Relaxed surfaces of Ta3AlC2 (R3m)

Miller indices refer to the conventional cell with roughly a = 3.1 Å, c = 28.3 Å. A slab's termination, or an adsorbate's site, needn't be the most stable one. Unless it was free, the lattice is the bulk crystal's, which may come from another functional.

A (10-14) slab (5 Al, 10 C and 15 Ta atoms), relaxed in r2SCAN with the first 10 atoms held:
30
Lattice="3.0828 0 0 0 10.274 0 0 0 26.535" pbc="T T F"
C 1.541 8.746 11.179
Ta 0 10.252 11.572
Al 0 2.713 12.459
Ta 1.541 5.098 12.527
C 0 6.598 12.921
Ta 1.541 8.137 13.302
C 0 9.671 13.684
Ta 1.541 0.903 14.076
Al 1.541 3.638 14.963
Ta 0 6.023 15.031
Al 0 0.972 7.737
Ta 1.541 3.316 7.698
C 0 4.751 7.791
Ta 1.541 6.22 8.393
C 0 7.787 8.577
Ta 1.541 9.197 9.051
Al 1.541 1.778 10.04
Ta 0 4.16 10.047
C 1.541 5.669 10.41
Ta 0 7.211 10.834
C 1.541 7.524 15.451
Ta 0 9.054 15.772
C 1.541 0.323 16.194
Ta 0 1.854 16.567
Al 0 4.64 17.532
Ta 1.541 7.073 17.522
C 0 8.445 18.048
Ta 1.541 10.048 18.205
C 0 1.262 18.796
Ta 1.541 2.692 18.878

A (10-17) slab (5 Al, 10 C and 15 Ta atoms), relaxed in r2SCAN with the first 6 atoms held:
30
Lattice="3.0828 0 0 -1.5414 11.4756 0 0 0 24.3227" pbc="T T F"
Ta 0 6.634 11.934
C 1.541 8.185 11.992
Ta 0 9.769 12.027
Ta 1.541 1.43 12.12
C 1.541 11.35 12.065
Al 1.541 4.293 12.388
C 1.541 5.253 7.369
C 1.541 8.439 7.435
Ta 0 3.822 7.575
Ta 0 6.815 7.647
Ta 0 9.837 7.738
Al 1.541 1.397 7.872
Ta 1.541 5.153 9.697
C 0 6.706 9.742
Ta 1.541 8.304 9.821
C 0 9.886 9.829
Ta 1.541 11.45 9.886
Al 0 2.797 10.147
Ta 1.541 8.113 14.152
Ta 1.541 11.225 14.235
C 1.541 1.344 14.327
C 0 9.661 14.252
Ta 0 2.92 14.361
Al 0 5.787 14.669
Ta 1.541 1.231 16.417
Ta 0 9.652 16.372
Ta 1.541 4.234 16.492
C 1.541 11.094 16.611
C 0 2.809 16.699
Al 1.541 7.137 16.837

A (0001) slab (2 Al, 4 C and 6 Ta atoms), relaxed in r2SCAN with the first 5 atoms held:
12
Lattice="3.0828 0 0 -1.5414 2.6698 0 0 0 31.9167" pbc="T T F"
Ta 0 0 12.246
C 0 1.78 13.552
Ta 1.541 0.89 14.829
Al 0 1.78 17.088
Ta 1.541 0.89 19.301
Al 0 0 7.443
Ta 0 1.78 9.659
C 1.541 0.89 10.926
C 0 0 20.56
Ta 0 1.78 21.895
C 1.541 0.89 23.208
Ta 0 0 24.405

A (1 0 -1 10) slab (6 Al, 12 C and 18 Ta atoms), relaxed in r2SCAN with the first 14 atoms held:
36
Lattice="3.0828 0 0 0 13.118 0 0 0 26.4442" pbc="T T F"
Al 0 6.472 11.148
Ta 0 3.605 11.373
C 1.541 2.063 11.585
Ta 0 0.5 11.818
C 1.541 12.05 12.054
Ta 0 10.513 12.262
Al 1.541 8.283 13.11
Ta 1.541 5.416 13.334
C 0 3.874 13.547
Ta 1.541 2.311 13.779
C 0 0.744 14.015
Ta 1.541 12.324 14.224
Al 0 10.094 15.071
Ta 0 7.228 15.296
C 1.541 11.533 7.56
Ta 0 12.96 7.564
C 1.541 8.396 7.99
Ta 0 9.968 8.013
Ta 0 7.025 8.435
Al 1.541 4.766 9.218
Ta 1.541 1.761 9.437
C 0 0.259 9.619
Ta 1.541 11.831 9.888
C 0 10.234 10.087
Ta 1.541 8.692 10.31
C 1.541 5.686 15.528
Ta 0 4.105 15.711
C 1.541 2.567 15.995
Ta 0 1.022 16.142
Ta 1.541 8.929 17.136
Al 1.541 11.837 17.127
Ta 1.541 5.962 17.602
C 0 7.565 17.606
Ta 1.541 2.946 18.08
C 0 4.41 18.055
Al 0 0.654 18.847
